Relaxed structures from a DFT study of an ordered monolayer of the carboxylic acid C12H24O2 (R-COOH → RCOO* + H*, R = undecyl, H* on a surface anion) on bare monoclinic HfO2(001)

They can include metastable forms, forms that only their symmetry keeps from distorting, and reference structures, such as a clean host or a free molecule. Many lattices were held, and may come from another functional. Learned potentials proposed many of the starting structures, and made any amorphous part.

A slab (24 Hf and 48 O atoms), relaxed in rev-vdW-DF2 with the first 18 atoms held:
72
Lattice="-10.179 5.1842 0 -5.0895 -5.1842 0 0 0 48" pbc="T T F"
O -11.226 -1.498 1
O -6.136 -1.498 1
O -11.226 3.686 1
O -13.978 1.035 1.263
O -8.889 1.035 1.263
O -3.799 1.035 1.263
Hf -12.462 -0.235 1.895
Hf -7.373 -0.235 1.895
Hf -2.283 -0.235 1.895
Hf -4.983 -2.785 2.099
Hf -10.072 2.399 2.099
Hf -4.983 2.399 2.099
O -8.629 -1.515 2.667
O -3.539 -1.515 2.667
O -8.629 3.67 2.667
O -6.546 -3.885 2.998
O -11.635 1.299 2.998
O -6.546 1.299 2.998
O -11.332 -1.207 3.553
O -6.24 -1.228 3.573
O -11.34 3.964 3.618
O -4.22 -3.604 4.01
O -9.316 1.607 3.995
O -4.204 1.591 3.98
Hf -7.706 2.815 4.445
Hf -7.696 -2.387 4.454
Hf -2.598 -2.418 4.49
Hf -10.542 0.235 4.828
Hf -5.415 0.221 4.799
Hf -5.415 -4.977 4.867
O -8.925 -0.988 5.259
O -3.848 -1.046 5.288
O -8.952 4.143 5.334
O -6.99 -3.89 5.749
O -6.979 1.296 5.692
O -12.121 1.25 5.75
O -11.65 -1.342 6.076
O -6.563 -1.352 6.168
O -1.497 -1.394 6.276
O -4.611 0.973 6.626
O -4.653 -4.213 6.738
O -9.733 1.02 6.698
Hf -8.092 -0.19 7.043
Hf -13.172 -0.267 7.132
Hf -3.055 -0.293 7.077
Hf -5.816 2.433 7.393
Hf -5.878 -2.805 7.472
Hf -10.881 2.361 7.691
O -9.323 -1.523 7.884
O -4.318 -1.588 7.969
O -9.324 3.6 8.06
O -7.438 -3.922 8.332
O -7.279 1.249 8.289
O -12.539 1.241 8.47
O -11.951 -1.335 8.635
O -7.006 -1.295 8.885
O -1.944 -1.238 9.031
O -4.953 1.67 9.25
O -5.114 -3.645 9.473
O -10.135 1.636 9.502
Hf -8.792 -2.073 9.843
Hf -8.3 2.529 9.76
Hf -3.478 -2.44 9.86
Hf -5.986 0.139 9.938
Hf -1.599 0.551 10.013
Hf -11.676 0.129 10.226
O -4.441 -0.911 10.709
O -10.017 -0.908 10.764
O -7.336 1.113 10.902
O -8.098 4.122 10.866
O -7.723 -3.348 10.995
O -12.565 1.727 11.095
